Relaxed surfaces of Zr5MoN6 (C2/m)

Miller indices refer to the conventional cell with roughly a = 5.6 Å, b = 9.7 Å, c = 5.6 Å, beta = 109.5°. A slab's termination, or an adsorbate's site, needn't be the most stable one. Unless it was free, the lattice is the bulk crystal's, which may come from another functional.

A (10-1) slab with N added as an adsorbate (4 Mo, 25 N and 20 Zr atoms), relaxed in RPBE with the first 24 atoms held:
49
Lattice="6.4686 0 0 0 9.7319 0 0 0 21.8569" pbc="T T F"
N 3.242 0 6.133
N 0.013 0 6.162
N 0.042 3.227 6.169
N 3.256 3.247 6.246
N 0.042 6.505 6.169
N 3.256 6.484 6.246
Zr 4.845 1.647 6.34
Zr 1.607 4.866 6.319
Zr 4.845 8.085 6.34
Zr 1.623 1.622 6.351
Zr 1.623 8.11 6.351
Mo 5.049 4.866 6.521
Mo 3.285 0 8.501
Zr 6.422 0 8.49
N 1.608 1.613 8.494
N 4.865 1.661 8.519
Zr 6.456 3.318 8.521
N 1.652 4.866 8.515
Zr 6.456 6.414 8.521
N 1.608 8.119 8.494
N 4.865 8.071 8.519
Zr 3.237 3.241 8.565
N 4.805 4.866 8.614
Zr 3.237 6.49 8.565
N 6.454 0 10.804
Zr 1.576 1.594 10.77
Zr 4.852 1.554 10.765
Zr 1.576 8.138 10.77
Zr 4.852 8.178 10.766
N 3.214 0 10.913
N 6.442 3.198 10.853
N 3.213 3.269 10.889
Zr 4.91 4.866 10.861
N 3.213 6.463 10.889
N 6.442 6.534 10.853
Mo 1.523 4.866 10.954
Zr 6.464 3.202 13.036
Zr 3.187 3.266 13.005
Zr 3.187 6.465 13.005
Zr 6.464 6.53 13.035
Zr 3.198 0 13.086
N 1.605 1.616 13.091
N 4.805 1.625 13.089
N 1.605 8.116 13.091
N 4.805 8.107 13.09
N 4.813 4.866 13.172
N 1.589 4.866 13.274
Mo 6.447 0 13.581
N 6.444 0 15.242

A (10-1) slab (4 Mo, 24 N and 20 Zr atoms), relaxed in RPBE with the first 24 atoms held:
48
Lattice="6.4686 0 0 0 9.7319 0 0 0 21.8569" pbc="T T F"
N 3.242 0 6.133
N 0.013 0 6.162
N 0.042 3.227 6.169
N 3.256 3.247 6.246
N 0.042 6.505 6.169
N 3.256 6.484 6.246
Zr 4.845 1.647 6.34
Zr 1.607 4.866 6.319
Zr 4.845 8.085 6.34
Zr 1.623 1.622 6.351
Zr 1.623 8.11 6.351
Mo 5.049 4.866 6.521
Mo 3.285 0 8.501
Zr 6.422 0 8.49
N 1.608 1.613 8.494
N 4.865 1.661 8.519
Zr 6.456 3.318 8.521
N 1.652 4.866 8.515
Zr 6.456 6.414 8.521
N 1.608 8.119 8.494
N 4.865 8.071 8.519
Zr 3.237 3.241 8.565
N 4.805 4.866 8.614
Zr 3.237 6.49 8.565
N 0.043 0 10.739
N 3.19 0 10.842
Zr 4.858 1.548 10.835
Zr 1.608 1.622 10.786
N 6.447 3.206 10.841
N 6.447 6.525 10.841
Zr 1.608 8.11 10.786
Zr 4.858 8.184 10.835
N 3.237 3.257 10.868
Mo 1.56 4.866 10.874
Zr 4.89 4.866 10.856
N 3.236 6.474 10.868
Mo 6.261 0 12.832
Zr 3.241 0 13.036
Zr 0.006 3.219 13.016
Zr 3.219 3.243 13.006
Zr 0.006 6.513 13.016
Zr 3.219 6.489 13.006
N 1.589 1.62 13.105
N 1.589 8.111 13.105
N 4.804 1.64 13.187
N 1.604 4.866 13.236
N 4.833 4.866 13.175
N 4.804 8.092 13.187

A (131) slab with N added as an adsorbate (4 Mo, 25 N and 20 Zr atoms), relaxed in RPBE with the first 24 atoms held:
49
Lattice="7.2338 0 0 -2.8536 8.6705 0 0 0 21.9614" pbc="T T F"
N -2.121 6.501 6.098
N 6.502 2.154 6.221
N 0.783 5.082 6.204
N 2.218 7.967 6.25
N 2.214 0.708 6.291
Zr 4.304 1.481 6.349
N 3.669 3.597 6.258
Zr 0.038 0.022 6.397
Zr -1.347 4.312 6.374
Zr 2.981 5.739 6.388
Zr 0.034 7.188 6.396
Mo 1.408 2.949 6.568
Mo 5.088 6.507 8.398
N 4.362 1.432 8.498
N -1.418 4.347 8.531
Zr 0.763 4.991 8.535
N 0.07 7.208 8.537
N 0.039 0.003 8.551
Zr 2.172 0.713 8.617
Zr -0.651 2.175 8.576
Zr 3.651 3.627 8.628
N 2.936 5.764 8.557
Zr 2.305 7.924 8.622
N 1.529 2.855 8.695
Zr -1.382 4.304 10.827
N 0.77 5.046 10.827
Zr 2.919 5.753 10.84
Zr 0.111 7.184 10.821
Zr 7.205 0 10.865
N 2.197 0.702 10.941
N -0.685 2.159 10.915
Zr 1.495 2.921 10.878
N 3.662 3.581 10.948
N 2.23 7.947 10.917
N -2.102 6.494 10.965
Mo 4.366 1.443 11.09
Zr 2.243 0.713 13.072
Zr 6.513 2.188 13.089
N 1.485 2.861 13.146
Zr 3.615 3.613 13.099
Zr -2.012 6.452 13.116
N 0.063 7.204 13.146
Zr 2.233 7.88 13.082
N -1.413 4.324 13.175
N 2.988 5.771 13.162
N -2.801 8.634 13.229
N 4.38 1.425 13.375
Mo 0.761 5.035 13.633
N 0.785 5.038 15.293

A (131) slab (4 Mo, 24 N and 20 Zr atoms), relaxed in RPBE with the first 24 atoms held:
48
Lattice="7.2338 0 0 -2.8536 8.6705 0 0 0 21.9614" pbc="T T F"
N -2.121 6.501 6.098
N 6.502 2.154 6.221
N 0.783 5.082 6.204
N 2.218 7.967 6.25
N 2.214 0.708 6.291
Zr 4.304 1.481 6.349
N 3.669 3.597 6.258
Zr 0.038 0.022 6.397
Zr -1.347 4.312 6.374
Zr 2.981 5.739 6.388
Zr 0.034 7.188 6.396
Mo 1.408 2.949 6.568
Mo 5.088 6.507 8.398
N 4.362 1.432 8.498
N -1.418 4.347 8.531
Zr 0.763 4.991 8.535
N 0.07 7.208 8.537
N 0.039 0.003 8.551
Zr 2.172 0.713 8.617
Zr -0.651 2.175 8.576
Zr 3.651 3.627 8.628
N 2.936 5.764 8.557
Zr 2.305 7.924 8.622
N 1.529 2.855 8.695
Zr -1.392 4.298 10.83
N 0.735 5.057 10.764
Zr 0.093 7.196 10.846
Zr 4.341 8.658 10.833
N 2.192 0.706 10.922
N -0.674 2.153 10.91
Zr 1.503 2.927 10.921
N 3.678 3.573 10.93
Zr 2.911 5.743 10.889
N 2.221 7.922 10.91
N -2.098 6.489 10.968
Mo 4.4 1.417 11.052
Mo 0.835 4.985 12.894
Zr 2.23 0.727 13.062
Zr -0.717 2.18 13.072
Zr 3.61 3.606 13.087
Zr -2.044 6.441 13.115
Zr 2.226 7.899 13.064
N 1.475 2.843 13.247
N -1.409 4.323 13.206
N 2.99 5.766 13.239
N 0.049 7.207 13.171
N -2.814 8.626 13.208
N 4.381 1.422 13.356

A (10-1) slab (5 Mo, 30 N and 25 Zr atoms), relaxed in r2SCAN:
60
Lattice="6.4267 0 0 0 9.6637 0 0 0 24.0885" pbc="T T F"
N 3.254 0 7.341
N 0.016 0 7.392
N 0.062 3.198 7.458
N 3.233 3.233 7.498
N 3.233 6.431 7.498
N 0.062 6.466 7.458
Zr 1.642 1.573 7.628
Zr 4.834 1.61 7.606
Zr 1.612 4.832 7.552
Zr 1.642 8.091 7.628
Zr 4.834 8.053 7.606
Mo 4.967 4.832 7.809
Zr 0.035 0 9.744
Mo 3.181 0 9.692
N 1.655 4.832 9.696
N 4.839 1.618 9.76
N 1.592 1.656 9.784
Zr 3.223 3.206 9.78
Zr 6.414 3.307 9.773
Zr 6.414 6.357 9.773
Zr 3.223 6.457 9.78
N 1.592 8.007 9.784
N 4.839 8.045 9.76
N 4.766 4.832 9.898
N 3.189 0 11.999
Zr 4.809 1.544 12.044
Zr 1.596 1.599 12.044
N 6.395 3.183 12.035
Mo 1.596 4.832 12.044
Zr 4.809 4.832 12.044
N 6.395 6.481 12.035
Zr 1.596 8.064 12.044
Zr 4.809 8.12 12.044
N 0.003 0 12.09
N 3.224 3.183 12.053
N 3.224 6.481 12.053
N 4.852 4.832 14.19
Zr 3.156 0 14.345
N 4.779 1.618 14.328
N 1.599 1.656 14.304
Zr 6.396 3.206 14.309
Zr 3.204 3.307 14.315
Zr 3.204 6.357 14.315
Zr 6.396 6.457 14.309
N 1.599 8.007 14.304
N 4.779 8.045 14.328
Mo 0.01 0 14.396
N 1.537 4.832 14.393
Mo 4.652 4.832 16.279
Zr 1.55 1.573 16.46
Zr 4.784 1.61 16.482
Zr 1.58 4.832 16.537
Zr 1.55 8.091 16.46
Zr 4.784 8.053 16.482
N 3.13 3.198 16.63
N 6.385 3.233 16.591
N 6.385 6.431 16.591
N 3.13 6.466 16.63
N 3.176 0 16.697
N 6.365 0 16.747

A (131) slab (5 Mo, 30 N and 25 Zr atoms), relaxed in r2SCAN:
60
Lattice="7.1839 0 0 -2.8293 8.6103 0 0 0 24.2011" pbc="T T F"
N -2.097 6.468 7.397
N 2.202 0.722 7.529
N 6.472 2.161 7.52
N 3.672 3.599 7.515
N 0.788 5.057 7.459
N 2.212 7.915 7.5
Zr 4.272 1.472 7.621
Zr 0.049 0.027 7.651
Zr -1.341 4.311 7.661
Zr 2.939 5.709 7.656
Zr 0.05 7.144 7.67
Mo 1.47 2.979 7.845
N 0.038 0.02 9.788
N 4.334 1.43 9.754
Zr -0.652 2.169 9.839
N 5.77 4.295 9.828
Zr 0.738 4.966 9.796
N 2.908 5.727 9.804
Mo -2.093 6.461 9.758
N 0.097 7.165 9.813
Zr 2.287 7.895 9.841
Zr 2.166 0.712 9.853
Zr 3.619 3.585 9.851
N 1.497 2.847 9.97
Zr 4.325 8.578 12.019
N 2.156 0.674 12.108
Mo 4.349 1.413 12.101
N -0.643 2.151 12.093
N 3.668 3.581 12.096
Zr -1.393 4.273 12.11
N 0.769 5.001 12.108
Zr 2.934 5.718 12.101
N -2.085 6.434 12.093
Zr 0.077 7.163 12.091
N 2.2 7.855 12.105
Zr 1.543 2.857 12.183
N -2.813 8.588 14.231
Zr -0.652 2.113 14.348
Zr 2.248 7.85 14.35
Zr 2.165 0.657 14.362
N 4.363 1.396 14.447
N 1.475 2.805 14.413
Zr 3.581 3.541 14.36
N 5.771 4.271 14.388
Mo 0.777 4.974 14.443
N 2.96 5.709 14.397
Zr -2.054 6.47 14.405
N 0.098 7.141 14.373
Mo 4.398 8.456 16.356
Zr 1.464 2.798 16.55
Zr -1.366 4.292 16.531
Zr 2.929 5.727 16.546
Zr 0.025 7.125 16.54
Zr 4.425 1.353 16.58
N 2.225 0.665 16.681
N -0.688 2.104 16.672
N 3.656 3.52 16.701
N 5.08 6.378 16.742
N 2.196 7.837 16.686
N 0.781 4.968 16.805
